Relaxed surfaces of Al7Ni8Sn2 (P-3m1)

Miller indices refer to the conventional cell with roughly a = 4.1 Å, c = 15.3 Å. A slab's termination, or an adsorbate's site, needn't be the most stable one. Unless it was free, the lattice is the bulk crystal's, which may come from another functional.

A (0001) slab with Cl added as an adsorbate (Al21ClNi24Sn6), relaxed in r2SCAN with the first 27 atoms held:
52
Lattice="0 7.1014 0 -6.15 3.5507 0 0 0 27.7894" pbc="T T F"
Sn -4.1 2.367 5.803
Sn 0 2.367 5.803
Sn -2.05 5.918 5.803
Ni -2.05 1.184 7.003
Ni -4.1 4.734 7.003
Ni 0 4.734 7.003
Al 0 0 7.686
Al -2.05 3.551 7.686
Al -4.1 7.101 7.686
Ni -4.1 2.367 8.539
Ni 0 2.367 8.539
Ni -2.05 5.918 8.539
Al -2.05 1.184 9.37
Al -4.1 4.734 9.37
Al 0 4.734 9.37
Ni 0 0 10.181
Ni -2.05 3.551 10.181
Ni -4.1 7.101 10.181
Al -4.1 2.367 11.001
Al 0 2.367 11.001
Al -2.05 5.918 11.001
Ni -2.05 1.184 11.825
Ni -4.1 4.734 11.825
Ni 0 4.734 11.825
Al 0 0 12.645
Al -2.05 3.551 12.645
Al -4.1 7.101 12.645
Ni -4.1 2.367 13.458
Ni 0 2.367 13.457
Ni -2.05 5.918 13.458
Al -4.1 4.733 14.296
Al 0 4.733 14.278
Al -2.05 8.284 14.296
Ni -2.045 3.552 15.117
Ni -4.105 7.103 15.117
Ni 0 7.095 15.117
Al -4.096 2.368 15.92
Al 0 2.36 15.921
Al -2.054 5.918 15.92
Ni 0 4.731 16.709
Ni -4.1 4.733 16.775
Ni -2.05 8.283 16.775
Al 0 0.022 17.623
Al -2.067 3.54 17.622
Al -4.083 7.091 17.622
Ni 0 2.389 18.303
Ni -2.033 5.907 18.3
Ni -4.117 9.458 18.3
Sn 0 4.737 19.425
Sn -4.099 4.732 19.526
Sn -2.051 8.283 19.526
Cl 0 4.678 21.796

A (0001) slab with Cl added as an adsorbate (Al21ClNi24Sn6), relaxed in r2SCAN with the first 27 atoms held:
52
Lattice="0 7.1014 0 -6.15 3.5507 0 0 0 27.7894" pbc="T T F"
Sn -4.1 2.367 5.803
Sn 0 2.367 5.803
Sn -2.05 5.918 5.803
Ni -2.05 1.184 7.003
Ni -4.1 4.734 7.003
Ni 0 4.734 7.003
Al 0 0 7.686
Al -2.05 3.551 7.686
Al -4.1 7.101 7.686
Ni -4.1 2.367 8.539
Ni 0 2.367 8.539
Ni -2.05 5.918 8.539
Al -2.05 1.184 9.37
Al -4.1 4.734 9.37
Al 0 4.734 9.37
Ni 0 0 10.181
Ni -2.05 3.551 10.181
Ni -4.1 7.101 10.181
Al -4.1 2.367 11.001
Al 0 2.367 11.001
Al -2.05 5.918 11.001
Ni -2.05 1.184 11.825
Ni -4.1 4.734 11.825
Ni 0 4.734 11.825
Al 0 0 12.645
Al -2.05 3.551 12.645
Al -4.1 7.101 12.645
Ni -4.1 2.367 13.468
Ni -0.003 2.366 13.464
Ni -2.052 5.916 13.464
Al -2.052 1.185 14.306
Al -4.1 4.732 14.306
Al -6.146 8.288 14.306
Ni -2.045 3.554 15.092
Ni -4.102 7.108 15.096
Ni -6.146 10.647 15.096
Al -6.145 5.916 15.914
Al -2.049 5.923 15.914
Al -4.104 9.466 15.951
Ni -2.04 1.186 16.808
Ni -4.093 4.742 16.808
Ni -0.011 4.728 16.813
Al -2.105 3.519 17.539
Al -6.111 3.534 17.569
Al -4.095 7.144 17.569
Ni -6.143 5.927 18.279
Ni -2.039 5.92 18.279
Ni -4.075 2.382 18.376
Sn -1.845 1.069 19.55
Sn -0.342 4.537 19.589
Sn -4.096 4.969 19.55
Cl -4.42 9.284 20.72
